Relaxed structures from a DFT study of Mn on W's site at the top of the slip by 1/2[1-11] on (110) in W (Im-3m)

They can include metastable forms and reference structures, such as a clean host or a free molecule. Learned potentials proposed many of the starting structures, and made any amorphous part.

A guest at one site (MnW119, net moment 2.9 μB), relaxed in r2SCAN with the slip held:
120
Lattice="7.3183 -5.1748 0 1.8296 10.3497 0 0.4574 -1.2937 22.5901" pbc="T T T"
W 5.502 -3.891 1.048
W 1.816 -1.284 1.048
W 4.574 -1.295 1.028
W 7.317 -1.295 1.032
W 0.916 1.294 1.03
W 3.658 1.292 1.032
W 6.402 1.292 1.032
W 2.746 3.883 1.032
W 5.489 3.883 1.032
W 8.233 3.881 1.03
W 1.831 6.47 1.032
W 4.574 6.47 1.028
Mn 7.317 -5.176 3.269
W 3.659 -2.587 3.271
W 6.403 -2.588 3.271
W 2.747 -0.002 3.27
W 5.491 0.004 3.271
W 8.233 0 3.271
W 1.817 2.568 3.271
W 4.574 2.588 3.272
W 7.331 2.607 3.271
W 3.657 5.17 3.271
W 6.401 5.178 3.271
W 2.745 7.763 3.271
W 5.502 -3.891 5.49
W 1.816 -1.284 5.49
W 4.573 -1.295 5.51
W 7.317 -1.296 5.507
W 0.915 1.294 5.508
W 3.658 1.292 5.507
W 6.402 1.292 5.506
W 2.746 3.883 5.506
W 5.489 3.883 5.507
W 8.233 3.881 5.508
W 1.831 6.47 5.507
W 4.574 6.47 5.51
W 7.319 -5.175 7.739
W 3.659 -2.587 7.732
W 6.402 -2.587 7.742
W 2.745 -0.001 7.742
W 5.489 0 7.74
W 8.233 0 7.739
W 1.83 2.586 7.74
W 4.574 2.587 7.738
W 7.318 2.588 7.74
W 3.659 5.175 7.741
W 6.403 5.176 7.742
W 2.746 7.762 7.743
W 5.488 -3.881 9.982
W 1.83 -1.294 9.982
W 4.574 -1.294 9.984
W 7.319 -1.295 9.982
W 0.914 1.293 9.981
W 3.659 1.293 9.983
W 6.404 1.295 9.981
W 2.743 3.881 9.982
W 5.489 3.881 9.983
W 8.234 3.881 9.981
W 1.829 6.47 9.983
W 4.574 6.468 9.984
W 6.861 -3.88 12.42
W 3.201 -1.293 12.422
W 5.945 -1.294 12.419
W 2.287 1.293 12.421
W 5.032 1.294 12.419
W 7.776 1.292 12.42
W 1.373 3.881 12.42
W 4.116 3.881 12.419
W 6.861 3.881 12.421
W 3.202 6.47 12.421
W 5.946 6.468 12.421
W 2.287 9.056 12.42
W 5.031 -2.588 14.664
W 7.775 -2.587 14.663
W 1.372 0 14.664
W 4.117 0 14.663
W 6.861 0 14.663
W 3.202 2.587 14.663
W 5.946 2.587 14.664
W 8.69 2.587 14.663
W 2.287 5.175 14.663
W 5.031 5.175 14.664
W 7.776 5.174 14.663
W 4.117 7.762 14.663
W 6.861 -3.881 16.9
W 3.201 -1.293 16.899
W 5.946 -1.294 16.9
W 2.287 1.294 16.898
W 5.031 1.294 16.899
W 7.776 1.293 16.898
W 1.372 3.881 16.9
W 4.117 3.881 16.9
W 6.861 3.881 16.899
W 3.202 6.469 16.899
W 5.946 6.468 16.899
W 2.287 9.056 16.899
W 5.032 -2.587 19.14
W 7.776 -2.588 19.14
W 1.372 -0.001 19.141
W 4.116 0 19.14
W 6.861 0.001 19.141
W 3.201 2.587 19.14
W 5.947 2.587 19.139
W 8.691 2.588 19.141
W 2.287 5.176 19.14
W 5.031 5.175 19.139
W 7.775 5.175 19.14
W 4.117 7.761 19.14
W 6.86 -3.881 21.382
W 3.203 -1.295 21.382
W 5.946 -1.294 21.383
W 2.287 1.293 21.383
W 5.031 1.294 21.386
W 7.776 1.294 21.383
W 1.372 3.881 21.385
W 4.117 3.881 21.383
W 6.86 3.882 21.382
W 3.203 6.469 21.382
W 5.946 6.468 21.391
W 2.287 9.056 21.384

A guest at one site (MnW119, net moment 3.1 μB), relaxed in r2SCAN with the slip held:
120
Lattice="7.3183 -5.1748 0 1.8296 10.3497 0 0.4574 -1.2937 22.5901" pbc="T T T"
W 5.489 -3.881 1.03
W 1.829 -1.294 1.031
W 4.574 -1.294 1.029
W 7.319 -1.294 1.03
W 0.915 1.294 1.031
W 3.659 1.293 1.03
W 6.403 1.294 1.031
W 2.745 3.881 1.029
W 5.489 3.881 1.031
W 8.233 3.881 1.029
W 1.83 6.468 1.031
W 4.574 6.469 1.032
W 7.319 -5.174 3.276
W 3.659 -2.588 3.275
W 6.402 -2.586 3.275
W 2.746 -0.001 3.274
W 5.489 0 3.275
W 8.234 -0.001 3.275
W 1.829 2.587 3.276
W 4.573 2.588 3.275
W 7.319 2.588 3.275
W 3.659 5.174 3.276
W 6.405 5.174 3.275
W 2.743 7.763 3.275
W 5.487 -3.879 5.516
W 1.832 -1.296 5.515
W 4.574 -1.294 5.524
W 7.316 -1.292 5.515
W 0.915 1.294 5.512
W 3.66 1.292 5.516
W 6.404 1.295 5.513
W 2.743 3.881 5.516
W 5.489 3.881 5.518
W 8.234 3.882 5.515
W 1.829 6.469 5.517
W 4.574 6.468 5.513
W 7.316 -5.178 7.75
W 3.662 -2.589 7.749
W 5.487 0.002 7.75
W 8.231 -0.001 7.75
W 1.832 2.591 7.75
W 6.402 5.176 7.75
W 2.747 7.763 7.75
W 6.421 -2.601 7.762
W 2.726 0.013 7.763
W 4.575 2.585 7.75
W 7.318 2.586 7.752
W 3.66 5.177 7.751
W 5.488 -3.88 10.004
W 1.839 -1.305 9.99
W 4.574 -1.292 9.972
W 7.309 -1.284 9.991
Mn 0.915 1.296 9.956
W 3.659 1.291 10.005
W 6.42 1.297 9.994
W 2.72 3.854 9.985
W 5.488 3.88 9.985
W 8.258 3.909 9.986
W 1.831 6.468 9.997
W 4.558 6.465 9.994
W 6.86 -3.871 12.367
W 3.198 -1.28 12.409
W 5.951 -1.307 12.412
W 2.284 1.282 12.367
W 5.036 1.295 12.427
W 7.772 1.29 12.432
W 1.381 3.893 12.426
W 4.119 3.88 12.414
W 6.859 3.882 12.415
W 3.207 6.474 12.43
W 5.943 6.468 12.428
W 2.277 9.044 12.426
W 7.777 -2.593 14.646
W 1.371 0.005 14.646
W 5.035 -2.589 14.651
W 4.112 0.002 14.651
W 6.862 -0.003 14.665
W 3.199 2.589 14.654
W 5.944 2.589 14.661
W 8.688 2.588 14.665
W 2.29 5.173 14.665
W 5.032 5.174 14.661
W 7.779 5.173 14.654
W 4.115 7.765 14.665
W 6.861 -3.88 16.889
W 3.202 -1.293 16.891
W 5.945 -1.294 16.891
W 2.286 1.292 16.889
W 5.03 1.294 16.894
W 7.775 1.293 16.896
W 1.372 3.879 16.894
W 4.116 3.88 16.894
W 6.861 3.882 16.894
W 3.202 6.469 16.896
W 5.947 6.468 16.894
W 2.287 9.058 16.895
W 5.032 -2.587 19.135
W 7.775 -2.589 19.133
W 1.373 0.001 19.133
W 4.116 0 19.135
W 6.861 -0.001 19.134
W 3.202 2.588 19.134
W 5.946 2.587 19.135
W 8.691 2.588 19.135
W 2.286 5.174 19.135
W 5.032 5.175 19.134
W 7.776 5.175 19.135
W 4.117 7.762 19.135
W 6.861 -3.881 21.379
W 3.201 -1.293 21.379
W 5.946 -1.294 21.379
W 2.287 1.294 21.38
W 5.032 1.293 21.378
W 7.776 1.293 21.38
W 1.372 3.881 21.379
W 4.116 3.881 21.38
W 6.86 3.881 21.38
W 3.203 6.469 21.379
W 5.946 6.469 21.379
W 2.287 9.056 21.379

A guest at one site (MnW119, net moment 2.8 μB), relaxed in r2SCAN with the slip held:
120
Lattice="7.3183 -5.1748 0 1.8296 10.3497 0 0.4574 -1.2937 22.5901" pbc="T T T"
W 5.488 -3.881 1.032
W 1.83 -1.294 1.032
W 4.574 -1.294 1.031
W 7.318 -1.294 1.032
W 0.914 1.293 1.032
W 3.659 1.294 1.032
W 6.404 1.294 1.032
W 2.744 3.881 1.032
W 5.49 3.881 1.032
W 8.234 3.882 1.032
W 1.829 6.469 1.032
W 4.574 6.468 1.031
W 7.318 -5.175 3.276
W 3.659 -2.587 3.282
W 6.402 -2.586 3.273
W 2.745 -0.001 3.273
W 5.489 0 3.275
W 8.233 0 3.277
W 1.829 2.586 3.276
W 4.574 2.588 3.277
W 7.319 2.588 3.276
W 3.659 5.175 3.275
W 6.403 5.176 3.274
W 2.746 7.761 3.273
W 5.502 -3.892 5.53
W 1.817 -1.284 5.53
W 4.573 -1.295 5.512
W 7.316 -1.295 5.513
W 0.916 1.295 5.512
W 3.659 1.291 5.514
W 6.402 1.292 5.514
W 2.746 3.883 5.514
W 5.489 3.884 5.514
W 8.233 3.881 5.511
W 1.831 6.47 5.513
W 4.574 6.469 5.512
Mn 7.317 -5.176 7.738
W 3.659 -2.588 7.742
W 6.402 -2.586 7.745
W 2.744 0 7.749
W 5.493 0.002 7.746
W 8.233 0 7.746
W 1.816 2.569 7.742
W 4.574 2.588 7.746
W 7.331 2.606 7.742
W 3.655 5.172 7.746
W 6.404 5.175 7.75
W 2.746 7.761 7.745
W 5.503 -3.898 9.954
W 1.816 -1.277 9.956
W 4.567 -1.295 9.991
W 7.319 -1.297 9.985
W 0.908 1.302 9.988
W 3.661 1.292 9.982
W 6.402 1.293 9.982
W 2.746 3.882 9.983
W 5.487 3.883 9.983
W 8.241 3.874 9.989
W 1.828 6.472 9.984
W 4.581 6.468 9.991
W 6.862 -3.879 12.41
W 3.198 -1.297 12.41
W 5.947 -1.289 12.423
W 2.288 1.29 12.418
W 5.031 1.293 12.42
W 7.776 1.295 12.417
W 1.372 3.88 12.417
W 4.118 3.882 12.421
W 6.86 3.884 12.42
W 3.2 6.464 12.422
W 5.951 6.473 12.409
W 2.285 9.054 12.41
W 5.031 -2.588 14.658
W 7.776 -2.588 14.661
W 1.373 -0.001 14.657
W 4.116 0 14.661
W 6.862 0 14.662
W 3.201 2.587 14.661
W 5.947 2.588 14.661
W 8.69 2.588 14.662
W 2.286 5.174 14.662
W 5.031 5.175 14.661
W 7.775 5.176 14.657
W 4.116 7.762 14.658
W 6.861 -3.881 16.895
W 3.201 -1.294 16.895
W 5.946 -1.294 16.896
W 2.287 1.293 16.896
W 5.031 1.294 16.896
W 7.776 1.294 16.897
W 1.372 3.881 16.897
W 4.117 3.881 16.896
W 6.861 3.882 16.896
W 3.202 6.469 16.897
W 5.946 6.469 16.895
W 2.287 9.056 16.895
W 5.031 -2.588 19.136
W 7.775 -2.587 19.137
W 1.372 0 19.136
W 4.117 0 19.137
W 6.861 0 19.136
W 3.202 2.587 19.136
W 5.946 2.588 19.137
W 8.69 2.588 19.137
W 2.288 5.175 19.137
W 5.031 5.175 19.137
W 7.776 5.175 19.136
W 4.117 7.762 19.136
W 6.861 -3.881 21.381
W 3.202 -1.293 21.381
W 5.946 -1.294 21.382
W 2.287 1.294 21.381
W 5.031 1.294 21.381
W 7.776 1.293 21.381
W 1.372 3.881 21.381
W 4.117 3.881 21.382
W 6.861 3.881 21.381
W 3.202 6.469 21.381
W 5.946 6.468 21.381
W 2.287 9.056 21.382

A guest at one site (MnW119, net moment 2.9 μB), relaxed in r2SCAN with the slip held:
120
Lattice="7.3183 -5.1748 0 1.8296 10.3497 0 0.4574 -1.2937 22.5901" pbc="T T T"
W 5.488 -3.881 1.031
W 1.831 -1.294 1.031
W 4.574 -1.294 1.039
W 7.317 -1.294 1.031
W 0.915 1.294 1.032
W 3.66 1.293 1.031
W 6.403 1.294 1.031
W 2.744 3.88 1.033
W 5.489 3.881 1.034
W 8.233 3.882 1.033
W 1.83 6.468 1.034
W 4.574 6.469 1.031
W 7.317 -5.176 3.272
W 3.66 -2.586 3.271
W 6.418 -2.598 3.288
W 2.731 0.01 3.289
W 5.489 -0.001 3.271
W 8.232 -0.001 3.274
W 1.83 2.588 3.271
W 4.574 2.586 3.274
W 7.316 2.585 3.275
W 3.661 5.177 3.275
W 6.404 5.177 3.274
W 2.746 7.764 3.274
W 5.488 -3.879 5.51
W 1.83 -1.293 5.51
W 4.574 -1.294 5.509
W 7.318 -1.295 5.51
Mn 0.915 1.295 5.507
W 3.659 1.292 5.51
W 6.406 1.297 5.509
W 2.732 3.863 5.508
W 5.489 3.881 5.511
W 8.245 3.899 5.509
W 1.829 6.468 5.51
W 4.571 6.465 5.509
W 7.322 -5.174 7.742
W 3.661 -2.587 7.745
W 6.419 -2.599 7.723
W 2.729 0.011 7.723
W 5.487 0 7.745
W 8.233 -0.002 7.74
W 1.826 2.586 7.742
W 4.573 2.585 7.74
W 7.318 2.586 7.741
W 3.659 5.176 7.741
W 6.404 5.177 7.74
W 2.744 7.764 7.74
W 5.49 -3.883 9.985
W 1.834 -1.293 9.984
W 4.575 -1.293 9.97
W 7.313 -1.294 9.983
W 0.914 1.293 9.982
W 3.658 1.295 9.985
W 6.403 1.294 9.983
W 2.746 3.88 9.983
W 5.488 3.881 9.978
W 8.231 3.882 9.982
W 1.83 6.468 9.98
W 4.574 6.469 9.984
W 6.86 -3.881 12.419
W 3.203 -1.294 12.418
W 5.945 -1.294 12.419
W 2.287 1.295 12.419
W 5.032 1.293 12.42
W 7.777 1.294 12.419
W 1.372 3.88 12.42
W 4.115 3.881 12.417
W 6.862 3.881 12.417
W 3.201 6.469 12.419
W 5.945 6.468 12.421
W 2.288 9.057 12.421
W 5.032 -2.587 14.663
W 7.775 -2.588 14.663
W 1.373 0 14.662
W 4.116 0 14.662
W 6.861 0 14.663
W 3.202 2.587 14.663
W 5.946 2.588 14.662
W 8.69 2.588 14.662
W 2.287 5.175 14.662
W 5.031 5.175 14.662
W 7.775 5.175 14.663
W 4.117 7.762 14.663
W 6.861 -3.881 16.897
W 3.202 -1.294 16.897
W 5.946 -1.293 16.898
W 2.287 1.294 16.898
W 5.032 1.293 16.898
W 7.776 1.294 16.897
W 1.372 3.881 16.898
W 4.117 3.881 16.897
W 6.86 3.881 16.898
W 3.202 6.468 16.897
W 5.946 6.469 16.898
W 2.287 9.056 16.898
W 5.031 -2.588 19.138
W 7.776 -2.587 19.139
W 1.372 0 19.139
W 4.116 0 19.138
W 6.861 0 19.139
W 3.202 2.587 19.138
W 5.946 2.587 19.138
W 8.69 2.587 19.138
W 2.287 5.175 19.139
W 5.031 5.175 19.139
W 7.776 5.175 19.138
W 4.116 7.762 19.139
W 6.86 -3.881 21.383
W 3.203 -1.294 21.383
W 5.946 -1.294 21.382
W 2.287 1.293 21.383
W 5.03 1.294 21.383
W 7.776 1.294 21.383
W 1.372 3.88 21.383
W 4.117 3.881 21.383
W 6.862 3.881 21.382
W 3.201 6.469 21.383
W 5.946 6.469 21.383
W 2.287 9.056 21.383

A guest at one site (MnW119, net moment 2.9 μB), relaxed in r2SCAN with the slip held:
120
Lattice="7.3183 -5.1748 0 1.8296 10.3497 0 0.4574 -1.2937 22.5901" pbc="T T T"
W 5.487 -3.879 1.029
W 1.83 -1.293 1.028
W 4.574 -1.294 1.028
W 7.317 -1.295 1.028
Mn 0.916 1.296 1.026
W 3.661 1.292 1.028
W 6.406 1.297 1.028
W 2.731 3.862 1.028
W 5.489 3.881 1.028
W 8.246 3.901 1.028
W 1.829 6.468 1.028
W 4.571 6.465 1.028
W 7.317 -5.175 3.269
W 3.659 -2.586 3.271
W 6.417 -2.598 3.252
W 2.73 0.01 3.252
W 5.488 -0.001 3.271
W 8.232 -0.002 3.268
W 1.831 2.587 3.269
W 4.573 2.586 3.268
W 7.317 2.585 3.267
W 3.661 5.177 3.267
W 6.404 5.177 3.267
W 2.745 7.764 3.268
W 5.488 -3.88 5.508
W 1.83 -1.294 5.508
W 4.574 -1.294 5.499
W 7.317 -1.294 5.508
W 0.915 1.294 5.506
W 3.66 1.292 5.507
W 6.403 1.293 5.507
W 2.744 3.88 5.506
W 5.489 3.881 5.504
W 8.233 3.882 5.506
W 1.83 6.468 5.505
W 4.575 6.469 5.507
W 7.319 -5.174 7.74
W 3.659 -2.587 7.742
W 6.402 -2.587 7.741
W 2.745 -0.001 7.74
W 5.489 0 7.742
W 8.233 -0.001 7.741
W 1.83 2.587 7.74
W 4.573 2.587 7.741
W 7.319 2.588 7.741
W 3.659 5.174 7.741
W 6.404 5.175 7.741
W 2.744 7.763 7.74
W 5.489 -3.881 9.984
W 1.829 -1.294 9.984
W 4.574 -1.293 9.985
W 7.319 -1.294 9.984
W 0.915 1.293 9.984
W 3.659 1.294 9.983
W 6.403 1.294 9.982
W 2.746 3.881 9.985
W 5.489 3.881 9.984
W 8.233 3.881 9.985
W 1.829 6.468 9.983
W 4.573 6.469 9.983
W 6.861 -3.88 12.422
W 3.202 -1.294 12.421
W 5.946 -1.293 12.423
W 2.287 1.294 12.422
W 5.032 1.294 12.421
W 7.776 1.293 12.421
W 1.372 3.882 12.422
W 4.116 3.881 12.422
W 6.861 3.881 12.423
W 3.202 6.468 12.421
W 5.946 6.468 12.422
W 2.287 9.056 12.423
W 5.031 -2.587 14.665
W 7.776 -2.588 14.666
W 1.372 0 14.665
W 4.116 0 14.665
W 6.861 0 14.666
W 3.202 2.588 14.665
W 5.946 2.587 14.665
W 8.691 2.587 14.665
W 2.287 5.175 14.666
W 5.031 5.175 14.666
W 7.776 5.175 14.665
W 4.117 7.762 14.665
W 6.86 -3.881 16.901
W 3.202 -1.294 16.901
W 5.946 -1.294 16.9
W 2.287 1.293 16.901
W 5.031 1.294 16.901
W 7.776 1.294 16.901
W 1.372 3.88 16.901
W 4.117 3.881 16.901
W 6.862 3.881 16.901
W 3.202 6.469 16.901
W 5.946 6.469 16.9
W 2.287 9.056 16.901
W 5.031 -2.587 19.148
W 7.775 -2.587 19.139
W 1.372 0 19.141
W 4.118 -0.001 19.139
W 6.861 0 19.14
W 3.201 2.587 19.141
W 5.946 2.587 19.143
W 8.691 2.588 19.141
W 2.287 5.175 19.142
W 5.031 5.175 19.14
W 7.775 5.176 19.139
W 4.118 7.762 19.139
W 6.876 -3.892 21.399
W 3.187 -1.283 21.399
W 5.946 -1.295 21.379
W 2.288 1.294 21.38
W 5.031 1.292 21.383
W 7.774 1.292 21.383
W 1.371 3.88 21.383
W 4.118 3.883 21.384
W 6.861 3.883 21.383
W 3.203 6.47 21.384
W 5.947 6.47 21.38
W 2.286 9.055 21.381
